Relaxed structures from a DFT study of these cases:
- interstitial F in TaSi2 (P6222)
- off-center F on Ta's site in TaSi2 (P6222)
- off-center F on Si's site in TaSi2 (P6222)

They can include metastable forms and reference structures, such as a clean host or a free molecule. Learned potentials proposed many of the starting structures, and made any amorphous part.

A periodic cell (FSi162Ta80), relaxed in r2SCAN:
243
Lattice="14.3266 0 0 -7.1633 12.4072 0 0 0 19.6811" pbc="T T T"
F 12.499 1.413 0.065
Si 1.058 0.665 1.073
Si 5.894 0.655 1.097
Ta 3.574 2.065 1.096
Ta 8.325 2.064 1.105
Si 1.223 3.47 1.079
Si 6.015 3.482 1.095
Si 10.821 3.498 1.098
Si -1.29 4.694 1.097
Si 3.502 4.78 1.091
Si 8.308 4.788 1.093
Ta -3.574 6.197 1.097
Ta 1.203 6.21 1.083
Ta 5.971 6.205 1.095
Si -1.136 7.591 1.102
Si 3.637 7.616 1.094
Si 8.42 7.611 1.1
Si -3.639 8.918 1.099
Si 1.131 8.919 1.091
Si 5.918 8.932 1.104
Ta -5.944 10.333 1.11
Ta -1.205 10.334 1.095
Ta 3.565 10.338 1.099
Si 1.201 11.731 1.101
Si -3.54 11.754 1.09
Si 10.5 0.587 1.176
Si 6.076 11.646 1.204
Si -0.105 1.404 3.183
Si 12.01 2.698 3.18
Ta 2.367 0.012 3.267
Si 4.763 1.315 3.282
Si 9.515 1.332 3.313
Si 2.362 2.819 3.266
Si 7.148 2.821 3.288
Ta -0.003 4.135 3.29
Ta 4.77 4.135 3.28
Ta 9.549 4.12 3.284
Si -2.387 5.442 3.286
Si 2.382 5.443 3.272
Si 7.164 5.438 3.282
Si -0.005 6.939 3.274
Si 9.552 6.944 3.289
Si 4.772 6.95 3.281
Ta -2.39 8.262 3.284
Ta 2.383 8.269 3.276
Ta 7.165 8.253 3.291
Si -4.774 9.567 3.294
Si -0.012 9.575 3.283
Si 4.773 9.579 3.286
Si -2.407 11.097 3.279
Si 2.364 11.09 3.283
Si 7.184 11.061 3.318
Ta -0.026 12.402 3.293
Ta 4.75 12.385 3.305
Si -1.274 3.463 5.449
Si 8.4 0.647 5.476
Si 3.622 0.655 5.462
Si 13.196 0.661 5.452
Ta 1.182 2.058 5.456
Ta 5.957 2.065 5.472
Ta 10.739 2.068 5.465
Si 3.512 3.475 5.46
Si 8.294 3.476 5.473
Si 1.242 4.784 5.464
Si 6.019 4.79 5.469
Si 10.808 4.774 5.464
Ta -1.198 6.199 5.471
Ta 3.573 6.201 5.466
Ta 8.356 6.195 5.471
Si -3.642 7.612 5.47
Si 1.13 7.612 5.466
Si 5.902 7.612 5.47
Si -1.143 8.922 5.469
Si 3.629 8.922 5.47
Si 8.413 8.918 5.473
Ta -3.594 10.341 5.471
Ta 1.182 10.333 5.473
Ta 5.96 10.333 5.476
Si -1.268 11.747 5.472
Si 3.513 11.749 5.474
Si -6.035 11.765 5.472
Si 1.247 3.472 7.644
Si -1.253 4.779 7.646
Si 6.021 11.758 7.648
Si 1.132 0.659 7.654
Si 5.907 0.652 7.656
Si 10.684 0.658 7.651
Ta 3.579 2.066 7.652
Ta 8.352 2.064 7.658
Ta 13.128 2.064 7.658
Si 6.024 3.479 7.655
Si 10.799 3.475 7.654
Si 3.519 4.786 7.65
Si 8.298 4.787 7.656
Ta 1.189 6.198 7.651
Ta 5.966 6.201 7.656
Ta 10.743 6.2 7.651
Si -1.14 7.612 7.655
Si 3.635 7.612 7.655
Si 8.412 7.611 7.657
Si -3.642 8.924 7.656
Si 1.133 8.922 7.656
Si 5.909 8.923 7.658
Ta -1.197 10.336 7.656
Ta 3.579 10.337 7.656
Ta 8.353 10.336 7.651
Si 1.249 11.748 7.659
Si -3.528 11.752 7.654
Ta 2.387 -0.001 9.838
Ta 7.162 0 9.843
Ta 11.937 0 9.839
Si -0.001 1.311 9.838
Si 4.774 1.313 9.84
Si 9.551 1.312 9.842
Si 2.387 2.826 9.835
Si 7.163 2.825 9.842
Si 11.936 2.824 9.839
Ta 0 4.136 9.835
Ta 4.776 4.137 9.839
Ta 9.55 4.135 9.842
Si -2.387 5.446 9.837
Si 2.389 5.448 9.836
Si 7.164 5.448 9.842
Si 0.001 6.959 9.838
Si 4.775 6.961 9.841
Si 9.552 6.957 9.841
Ta -2.388 8.271 9.841
Ta 2.388 8.272 9.842
Ta 7.163 8.271 9.842
Si -4.777 9.583 9.84
Si 0 9.583 9.841
Si 4.776 9.584 9.842
Si -2.389 11.096 9.84
Si 2.388 11.096 9.843
Si 7.16 11.094 9.836
Si 3.64 0.656 12.023
Si 8.416 0.658 12.029
Si 13.192 0.656 12.024
Ta 1.196 2.069 12.02
Ta 5.97 2.069 12.027
Ta 10.746 2.07 12.028
Si -1.251 3.484 12.019
Si 3.525 3.483 12.023
Si 8.301 3.481 12.03
Si 1.253 4.796 12.021
Si 6.029 4.793 12.028
Si 10.803 4.791 12.029
Ta -1.193 6.207 12.023
Ta 3.583 6.207 12.025
Ta 8.358 6.205 12.03
Si -3.639 7.615 12.028
Si 1.137 7.618 12.025
Si 5.912 7.619 12.03
Si -1.135 8.928 12.027
Si 3.64 8.931 12.029
Si 8.416 8.928 12.029
Ta -3.581 10.339 12.025
Ta 1.196 10.341 12.028
Ta 5.971 10.341 12.029
Si -6.026 11.748 12.021
Si -1.251 11.752 12.027
Si 3.527 11.754 12.031
Si 1.145 0.657 14.2
Si 5.918 0.658 14.212
Si 10.694 0.661 14.217
Ta -1.191 2.074 14.202
Ta 3.591 2.07 14.208
Ta 8.362 2.07 14.216
Si 1.266 3.484 14.195
Si 6.032 3.482 14.213
Si 10.811 3.475 14.225
Si -1.259 4.794 14.202
Si 3.531 4.797 14.209
Si 8.309 4.793 14.218
Ta -3.582 6.205 14.216
Ta 1.199 6.206 14.208
Ta 5.977 6.207 14.216
Si -1.133 7.616 14.213
Si 3.647 7.622 14.213
Si 8.417 7.617 14.218
Si -3.632 8.927 14.213
Si 1.139 8.929 14.214
Si 5.914 8.934 14.218
Ta -5.961 10.343 14.215
Ta -1.187 10.342 14.212
Ta 3.586 10.343 14.217
Si -3.513 11.751 14.208
Si 1.259 11.753 14.214
Si 6.032 11.757 14.216
Si 0.04 1.352 16.344
Ta 2.4 -0.001 16.385
Ta 11.951 0.016 16.412
Si 4.783 1.314 16.398
Si 9.551 1.315 16.406
Si 2.405 2.84 16.384
Si 7.158 2.826 16.399
Si 11.97 2.818 16.428
Ta 4.784 4.144 16.398
Ta 9.563 4.121 16.417
Ta 0.022 4.169 16.358
Si -2.379 5.447 16.402
Si 7.168 5.448 16.405
Si 2.403 5.465 16.397
Si 0.006 6.96 16.4
Si 4.785 6.973 16.401
Si 9.555 6.961 16.404
Ta -2.381 8.268 16.401
Ta 2.396 8.281 16.399
Ta 7.167 8.287 16.403
Si -4.765 9.579 16.399
Si 0.002 9.585 16.402
Si 4.785 9.607 16.413
Si -2.385 11.095 16.399
Si 2.395 11.101 16.406
Si 7.173 11.104 16.4
Ta 0.001 12.403 16.396
Si 13.387 0.602 18.504
Ta 1.215 2.076 18.543
Si 3.645 0.656 18.584
Si 8.387 0.665 18.586
Ta 5.968 2.07 18.593
Ta 10.678 2.09 18.59
Si -1.131 3.51 18.559
Si 3.535 3.484 18.59
Si 8.297 3.484 18.598
Si 1.265 4.792 18.58
Si 6.024 4.799 18.588
Si 10.805 4.803 18.591
Ta -1.185 6.197 18.596
Ta 3.595 6.213 18.589
Ta 8.355 6.209 18.589
Si -3.634 7.609 18.584
Si 1.147 7.618 18.584
Si 5.92 7.628 18.591
Si -1.13 8.92 18.59
Si 3.642 8.938 18.591
Si 8.422 8.925 18.593
Ta -3.565 10.327 18.587
Ta 1.193 10.34 18.587
Ta 5.975 10.379 18.613
Si -5.946 11.717 18.598
Si -1.254 11.749 18.586
Si 3.511 11.766 18.592

A periodic cell (FSi161Ta81), relaxed in r2SCAN:
243
Lattice="14.3266 0 0 -7.1633 12.4072 0 0 0 19.6811" pbc="T T T"
Si 1.104 3.558 0.935
Si 1.145 0.628 1.099
Si 5.882 0.674 1.114
Si 10.685 0.656 1.095
Ta -1.193 2.067 1.1
Ta 3.582 2.078 1.106
Ta 8.358 2.069 1.093
Si 6.042 3.482 1.096
Si 10.791 3.472 1.093
Si -1.279 4.798 1.097
Si 3.567 4.814 1.106
Si 8.3 4.793 1.096
Ta 1.186 6.18 1.099
Ta 5.968 6.205 1.093
Ta 10.742 6.199 1.093
Si -1.139 7.62 1.086
Si 3.645 7.622 1.092
Si 8.417 7.61 1.094
Si -3.634 8.924 1.089
Si 1.136 8.933 1.097
Si 5.913 8.93 1.095
Ta -1.186 10.341 1.092
Ta 3.582 10.346 1.093
Ta 8.355 10.329 1.099
Si -3.515 11.743 1.094
Si 6.023 11.748 1.095
Si 1.247 11.755 1.096
F 1.948 2.974 2.419
Ta 7.155 0.005 3.28
Si 0.05 1.304 3.296
Si 9.55 1.309 3.282
Si 4.68 1.374 3.314
Si 7.154 2.812 3.281
Si 11.945 2.816 3.284
Ta -0.021 4.146 3.299
Ta 9.557 4.133 3.282
Ta 4.828 4.166 3.284
Si -2.39 5.439 3.283
Si 7.157 5.436 3.289
Si 2.416 5.518 3.297
Si 9.551 6.95 3.281
Si 0 6.964 3.28
Si 4.782 6.964 3.28
Ta -2.384 8.265 3.279
Ta 2.39 8.264 3.28
Ta 7.165 8.269 3.279
Si -4.773 9.567 3.279
Si 0 9.585 3.283
Si 4.772 9.585 3.281
Si -2.38 11.098 3.279
Si 2.383 11.099 3.282
Si 7.151 11.085 3.285
Ta -4.78 12.302 3.277
Ta 4.777 12.402 3.282
Si 3.584 0.702 5.443
Si 3.488 3.443 5.392
Si 1.295 4.756 5.437
Si 13.19 0.648 5.466
Si 8.41 0.655 5.47
Ta 1.164 2.064 5.513
Ta 5.969 2.066 5.474
Ta 10.741 2.07 5.47
Si -1.251 3.473 5.472
Si 8.302 3.476 5.469
Si 6.021 4.789 5.489
Si 10.801 4.792 5.474
Ta -1.178 6.187 5.454
Ta 3.6 6.214 5.478
Ta 8.363 6.2 5.469
Si -3.638 7.613 5.466
Si 1.137 7.617 5.468
Si 5.919 7.618 5.473
Si -1.138 8.925 5.465
Si 3.64 8.923 5.471
Si 8.411 8.921 5.472
Ta -3.588 10.342 5.46
Ta 1.186 10.344 5.47
Ta 5.957 10.332 5.474
Si -6.041 11.745 5.476
Si -1.261 11.757 5.467
Si 3.52 11.751 5.468
Si 3.533 4.765 7.624
Ta 1.199 6.2 7.647
Si -3.523 11.758 7.643
Si 1.143 0.657 7.654
Si 5.909 0.652 7.656
Si 10.689 0.655 7.657
Ta -1.184 2.063 7.653
Ta 3.586 2.069 7.66
Ta 8.361 2.067 7.659
Si 1.261 3.482 7.658
Si 6.026 3.476 7.658
Si 10.807 3.48 7.655
Si -1.243 4.791 7.651
Si 8.3 4.79 7.656
Ta -3.58 6.203 7.656
Ta 5.97 6.204 7.662
Si -1.136 7.609 7.652
Si 3.638 7.615 7.662
Si 8.416 7.613 7.656
Si -3.638 8.929 7.653
Si 1.136 8.926 7.654
Si 5.913 8.926 7.66
Ta -1.193 10.335 7.653
Ta 3.584 10.34 7.656
Ta 8.356 10.334 7.658
Si 1.252 11.75 7.656
Si 6.025 11.75 7.657
Ta 7.163 0 9.842
Si 0.001 1.309 9.841
Si 4.777 1.312 9.843
Si 9.553 1.311 9.842
Si 2.39 2.825 9.84
Si 7.164 2.823 9.841
Si 11.943 2.82 9.842
Ta 0.001 4.136 9.841
Ta 4.779 4.136 9.841
Ta 9.554 4.133 9.842
Si -2.384 5.445 9.839
Si 2.398 5.448 9.831
Si 7.167 5.445 9.845
Si 0.004 6.957 9.836
Si 4.775 6.958 9.844
Si 9.553 6.959 9.842
Ta -2.386 8.269 9.839
Ta 2.388 8.271 9.841
Ta 7.165 8.271 9.844
Si -4.774 9.582 9.842
Si 0 9.582 9.841
Si 4.777 9.583 9.843
Si -2.39 11.094 9.838
Si 2.388 11.095 9.842
Si 7.163 11.094 9.843
Ta -4.774 12.406 9.842
Ta 4.774 12.405 9.845
Si 3.64 0.656 12.028
Si 8.415 0.657 12.028
Si 13.192 0.655 12.027
Ta 1.195 2.067 12.025
Ta 5.97 2.069 12.029
Ta 10.746 2.068 12.027
Si -1.25 3.479 12.025
Si 3.525 3.479 12.024
Si 8.3 3.479 12.028
Si 1.255 4.794 12.021
Si 6.029 4.791 12.028
Si 10.804 4.792 12.026
Ta -1.193 6.205 12.025
Ta 3.582 6.205 12.028
Ta 8.359 6.203 12.029
Si -3.638 7.617 12.027
Si 1.136 7.618 12.025
Si 5.911 7.616 12.028
Si -1.136 8.929 12.026
Si 3.639 8.928 12.028
Si 8.417 8.927 12.028
Ta -3.581 10.339 12.029
Ta 1.193 10.341 12.028
Ta 5.97 10.339 12.03
Si -6.027 11.751 12.028
Si -1.253 11.751 12.027
Si 3.522 11.751 12.028
Si 1.137 0.657 14.214
Si 5.91 0.657 14.216
Si 10.686 0.656 14.214
Ta -1.194 2.068 14.211
Ta 3.582 2.068 14.213
Ta 8.355 2.068 14.216
Si 1.254 3.481 14.207
Si 6.028 3.481 14.216
Si 10.801 3.48 14.213
Si -1.256 4.792 14.207
Si 3.529 4.789 14.207
Si 8.298 4.791 14.215
Ta 1.193 6.205 14.208
Ta 5.97 6.204 14.214
Ta 10.743 6.204 14.212
Si -1.138 7.617 14.211
Si 3.641 7.618 14.213
Si 8.415 7.616 14.215
Si -3.64 8.928 14.214
Si 1.134 8.928 14.213
Si 5.912 8.928 14.215
Ta -5.969 10.34 14.214
Ta -1.195 10.341 14.214
Ta 3.582 10.34 14.214
Si -3.525 11.752 14.216
Si 1.251 11.752 14.215
Si 6.027 11.752 14.215
Ta 2.386 0.001 16.403
Ta 7.163 0.001 16.402
Ta 11.938 0.002 16.401
Si -0.003 1.312 16.395
Si 4.771 1.315 16.406
Si 9.548 1.312 16.402
Si 2.386 2.828 16.396
Si 7.158 2.82 16.404
Si 11.936 2.821 16.396
Ta -0.007 4.14 16.382
Ta 4.774 4.136 16.402
Ta 9.547 4.131 16.401
Si -2.39 5.447 16.397
Si 7.162 5.447 16.402
Si 2.401 5.457 16.377
Si -0.003 6.963 16.393
Si 4.778 6.964 16.4
Si 9.551 6.959 16.4
Ta -2.388 8.272 16.4
Ta 2.387 8.272 16.399
Ta 7.163 8.272 16.401
Si -4.775 9.584 16.401
Si -0.001 9.585 16.4
Si 4.775 9.585 16.4
Si -2.387 11.099 16.404
Si 2.387 11.096 16.402
Si 7.163 11.097 16.4
Si 1.256 4.831 18.518
Si 3.625 0.668 18.602
Si 8.413 0.657 18.59
Si 13.195 0.658 18.589
Ta 1.196 2.068 18.582
Ta 5.952 2.077 18.598
Ta 10.747 2.069 18.585
Si -1.252 3.479 18.577
Si 3.506 3.489 18.596
Si 8.298 3.482 18.589
Si 6.026 4.794 18.588
Si 10.8 4.792 18.585
Ta -1.195 6.204 18.581
Ta 3.58 6.208 18.585
Ta 8.359 6.203 18.586
Si -3.638 7.616 18.586
Si 1.134 7.619 18.586
Si 5.914 7.617 18.588
Si -1.139 8.931 18.585
Si 3.638 8.929 18.589
Si 8.415 8.926 18.588
Ta -3.582 10.342 18.586
Ta 1.191 10.341 18.589
Ta 5.967 10.339 18.587
Si -6.03 11.746 18.591
Si -1.249 11.76 18.593
Si 3.523 11.753 18.588

A periodic cell (FSi161Ta81), relaxed in r2SCAN:
243
Lattice="14.3266 0 0 -7.1633 12.4072 0 0 0 19.6811" pbc="T T T"
Si 5.919 0.647 1.093
Si 1.151 0.703 1.106
Si 10.688 0.656 1.091
Ta 3.619 2.075 1.051
Ta 8.372 2.073 1.088
Ta 13.115 2.076 1.074
Si 1.259 3.466 1.115
Si 6.046 3.489 1.09
Si 10.795 3.481 1.087
Si -1.25 4.797 1.069
Si 3.501 4.756 1.139
Si 8.303 4.798 1.093
Ta 1.196 6.214 1.09
Ta 5.967 6.206 1.094
Ta 10.738 6.205 1.092
Si -1.136 7.613 1.09
Si 3.643 7.614 1.097
Si 8.408 7.619 1.094
Si -3.638 8.929 1.092
Si 1.135 8.927 1.093
Si 5.915 8.93 1.097
Ta -5.965 10.347 1.102
Ta -1.198 10.334 1.094
Ta 3.584 10.342 1.093
Si -3.525 11.761 1.1
Si 1.254 11.755 1.093
Si 6.029 11.759 1.093
Ta 2.39 0.055 3.304
Si -0.096 1.321 3.28
Si 9.549 1.306 3.281
Si 4.801 1.35 3.264
Si 7.165 2.81 3.278
Si 11.926 2.818 3.279
Ta -0.062 4.14 3.264
Ta 4.823 4.137 3.288
Ta 9.548 4.135 3.279
Si -2.38 5.435 3.268
Si 2.389 5.372 3.276
Si 7.155 5.433 3.285
Si 0.006 6.946 3.28
Si 4.769 6.946 3.282
Si 9.55 6.958 3.279
Ta -2.386 8.269 3.276
Ta 2.387 8.251 3.281
Ta 7.162 8.274 3.286
Si -4.775 9.556 3.282
Si 0.003 9.578 3.279
Si 4.773 9.58 3.281
Si -2.396 11.103 3.279
Si 2.383 11.088 3.28
Si 7.173 11.101 3.277
Ta -0.001 12.401 3.28
Ta 4.768 12.394 3.282
F 2.314 2.204 3.609
Ta 1.198 2.064 5.44
Si 1.271 4.759 5.415
Si 3.7 0.605 5.502
Si 8.414 0.654 5.47
Si 13.179 0.652 5.477
Ta 5.984 2.066 5.483
Ta 10.729 2.071 5.472
Si -1.268 3.481 5.466
Si 3.604 3.54 5.524
Si 8.304 3.477 5.471
Si 6.036 4.798 5.485
Si 10.801 4.793 5.465
Ta -1.189 6.197 5.464
Ta 3.579 6.223 5.475
Ta 8.363 6.202 5.467
Si -3.632 7.61 5.466
Si 1.134 7.613 5.465
Si 5.913 7.613 5.469
Si -1.136 8.922 5.465
Si 3.642 8.929 5.47
Si 8.419 8.925 5.47
Ta -3.572 10.324 5.465
Ta 1.192 10.338 5.47
Ta 5.975 10.34 5.465
Si -1.235 11.742 5.469
Si -6.022 11.75 5.465
Si 3.519 11.753 5.469
Si 1.148 0.664 7.636
Si 1.253 3.465 7.638
Si -1.249 4.788 7.647
Ta 1.2 6.192 7.64
Si 5.92 0.648 7.662
Si 10.688 0.656 7.657
Ta -1.189 2.073 7.653
Ta 3.594 2.063 7.655
Ta 8.361 2.066 7.658
Si 6.035 3.484 7.662
Si 10.804 3.481 7.655
Si 3.54 4.8 7.653
Si 8.306 4.794 7.658
Ta -3.581 6.202 7.656
Ta 5.98 6.212 7.665
Si -1.133 7.611 7.652
Si 3.646 7.624 7.656
Si 8.418 7.615 7.656
Si -3.637 8.922 7.654
Si 1.141 8.922 7.652
Si 5.918 8.93 7.653
Ta -5.967 10.343 7.653
Ta -1.188 10.333 7.657
Ta 3.59 10.343 7.656
Si -3.521 11.737 7.659
Si 1.257 11.747 7.657
Si 6.03 11.752 7.657
Ta 2.39 0.002 9.836
Ta 11.941 0 9.841
Si 0.003 1.311 9.838
Si 4.782 1.307 9.844
Si 9.554 1.31 9.843
Si 2.391 2.825 9.835
Si 7.167 2.821 9.844
Si 11.94 2.822 9.84
Ta 0.003 4.132 9.833
Ta 4.78 4.133 9.841
Ta 9.555 4.132 9.844
Si -2.383 5.445 9.838
Si 2.389 5.449 9.84
Si 7.168 5.444 9.845
Si 0.005 6.954 9.834
Si 4.776 6.96 9.844
Si 9.554 6.958 9.842
Ta -2.384 8.268 9.841
Ta 2.39 8.268 9.841
Ta 7.166 8.271 9.842
Si -4.773 9.581 9.84
Si 0.005 9.579 9.842
Si 4.779 9.583 9.842
Si -2.384 11.092 9.844
Si 2.392 11.093 9.842
Si 7.167 11.096 9.841
Ta 0.004 12.404 9.844
Si 3.639 0.656 12.026
Si 8.416 0.656 12.03
Si 13.193 0.657 12.025
Ta 1.197 2.068 12.024
Ta 5.969 2.069 12.03
Ta 10.746 2.069 12.027
Si -1.251 3.481 12.023
Si 3.525 3.481 12.027
Si 8.3 3.48 12.03
Si 1.252 4.791 12.024
Si 6.028 4.792 12.029
Si 10.805 4.793 12.027
Ta -1.192 6.204 12.025
Ta 3.581 6.205 12.029
Ta 8.358 6.205 12.029
Si -3.638 7.616 12.027
Si 1.136 7.616 12.026
Si 5.912 7.616 12.029
Si -1.135 8.928 12.027
Si 3.641 8.928 12.028
Si 8.417 8.928 12.028
Ta -3.58 10.339 12.028
Ta 1.195 10.34 12.028
Ta 5.972 10.34 12.028
Si -6.024 11.752 12.025
Si -1.25 11.751 12.03
Si 3.524 11.752 12.027
Si 1.135 0.657 14.212
Si 5.909 0.656 14.215
Si 10.686 0.657 14.213
Ta -1.195 2.07 14.21
Ta 3.579 2.068 14.213
Ta 8.355 2.069 14.215
Si 1.249 3.481 14.212
Si 6.025 3.481 14.216
Si 10.801 3.481 14.213
Si -1.255 4.793 14.211
Si 3.521 4.794 14.217
Si 8.296 4.793 14.214
Ta 1.193 6.205 14.211
Ta 5.967 6.205 14.216
Ta 10.742 6.205 14.213
Si -1.137 7.616 14.213
Si 3.639 7.617 14.215
Si 8.412 7.617 14.215
Si -3.642 8.928 14.214
Si 1.135 8.927 14.214
Si 5.911 8.929 14.215
Ta -5.971 10.34 14.213
Ta -1.195 10.339 14.214
Ta 3.581 10.341 14.214
Si -3.525 11.751 14.214
Si 1.252 11.752 14.215
Si 6.027 11.752 14.214
Ta 2.385 0.002 16.399
Ta 7.162 -0.001 16.398
Si -0.006 1.31 16.393
Si 4.772 1.311 16.403
Si 9.546 1.311 16.4
Si 2.385 2.829 16.396
Si 7.156 2.821 16.403
Si 11.936 2.823 16.398
Ta -0.004 4.139 16.397
Ta 4.773 4.138 16.401
Ta 9.546 4.133 16.398
Si -2.393 5.447 16.396
Si 7.159 5.448 16.403
Si 2.38 5.451 16.407
Si 0.001 6.96 16.396
Si 4.771 6.959 16.405
Si 9.548 6.962 16.4
Ta -2.39 8.273 16.399
Ta 2.387 8.271 16.401
Ta 7.161 8.273 16.402
Si -4.777 9.587 16.402
Si -0.002 9.584 16.4
Si 4.773 9.584 16.402
Si -2.39 11.097 16.401
Si 2.385 11.095 16.401
Si 7.166 11.096 16.404
Ta 4.773 12.406 16.399
Si 3.621 0.662 18.592
Si 8.41 0.656 18.585
Si 13.185 0.657 18.579
Ta 1.177 2.072 18.568
Ta 5.951 2.071 18.598
Ta 10.736 2.069 18.581
Si -1.257 3.484 18.576
Si 3.511 3.482 18.584
Si 8.294 3.486 18.588
Si 1.238 4.778 18.611
Si 6.019 4.797 18.59
Si 10.798 4.796 18.583
Ta -1.199 6.209 18.576
Ta 3.576 6.202 18.596
Ta 8.354 6.207 18.586
Si -3.642 7.618 18.586
Si 1.135 7.617 18.585
Si 5.909 7.618 18.588
Si -1.139 8.929 18.586
Si 3.636 8.927 18.59
Si 8.413 8.935 18.589
Ta -3.582 10.343 18.591
Ta 1.188 10.343 18.587
Ta 5.967 10.341 18.589
Si -6.029 11.765 18.599
Si -1.254 11.753 18.587
Si 3.519 11.752 18.587
